Relaxed surfaces of SiSe2 (I-42d)

Miller indices refer to the conventional cell with roughly a = 5.7 Å, c = 9.2 Å. A slab's termination, or an adsorbate's site, needn't be the most stable one. Unless it was free, the lattice is the bulk crystal's, which may come from another functional.

A (110) slab (12 Se and 6 Si atoms), relaxed in r2SCAN+rVV10:
18
Lattice="6.1443 0 0 -0.6999 6.1043 0 0 0 24.2602" pbc="T T F"
Se 0.287 5.025 6.249
Se 3.668 2.416 7.085
Si 5.684 3.444 7.367
Se 0.549 2.218 8.966
Si 2.69 3.031 9.055
Se 3.115 5.278 9.099
Se 3.539 2.23 11.026
Si 2.379 6.097 11.103
Se 0.209 5.378 11.185
Se 3.281 5.378 13.075
Se 0.467 2.23 13.234
Si -0.694 6.097 13.158
Si 5.762 3.031 15.205
Se 0.043 5.278 15.161
Se 3.621 2.218 15.295
Si 2.612 3.444 16.894
Se 0.596 2.416 17.176
Se 3.359 5.025 18.012

A (110) slab with CO added as an adsorbate (1 C, 1 O, 12 Se and 6 Si atoms), relaxed in r2SCAN+rVV10 with the first 9 atoms held:
20
Lattice="6.1443 0 0 -0.6999 6.1043 0 0 0 24.2602" pbc="T T F"
Se 0.287 5.025 4.999
Se 3.668 2.416 5.835
Si 5.684 3.444 6.117
Se 0.549 2.218 7.716
Si 2.69 3.031 7.805
Se 3.115 5.278 7.849
Se 3.539 2.23 9.776
Se 0.209 5.378 9.935
Si 2.379 6.097 9.853
Se 3.277 5.38 11.827
Si -0.696 6.092 11.91
Se 0.464 2.226 11.973
Si 5.764 3.043 13.937
Se 0.075 5.28 13.905
Se 3.618 2.264 14.006
Si 2.665 3.329 15.777
Se 0.579 2.348 15.894
Se 3.192 5.238 16.545
C 3.389 2.492 17.353
O 3.843 2.195 18.348

A (110) slab with CO added as an adsorbate (1 C, 1 O, 12 Se and 6 Si atoms), relaxed in r2SCAN+rVV10 with the first 9 atoms held:
20
Lattice="6.1443 0 0 -0.6999 6.1043 0 0 0 24.2602" pbc="T T F"
Se 0.287 5.025 4.999
Se 3.668 2.416 5.835
Si 5.684 3.444 6.117
Se 0.549 2.218 7.716
Si 2.69 3.031 7.805
Se 3.115 5.278 7.849
Se 3.539 2.23 9.776
Se 0.209 5.378 9.935
Si 2.379 6.097 9.853
Se 3.281 5.378 11.825
Si -0.694 6.099 11.906
Se 0.467 2.232 11.983
Se 0.048 5.281 13.907
Si 5.766 3.034 13.956
Se 3.626 2.214 14.052
Si 2.609 3.452 15.633
Se 0.595 2.426 15.93
Se 3.36 5.061 16.711
O 0.895 0.134 18.666
C 0.257 5.114 18.725
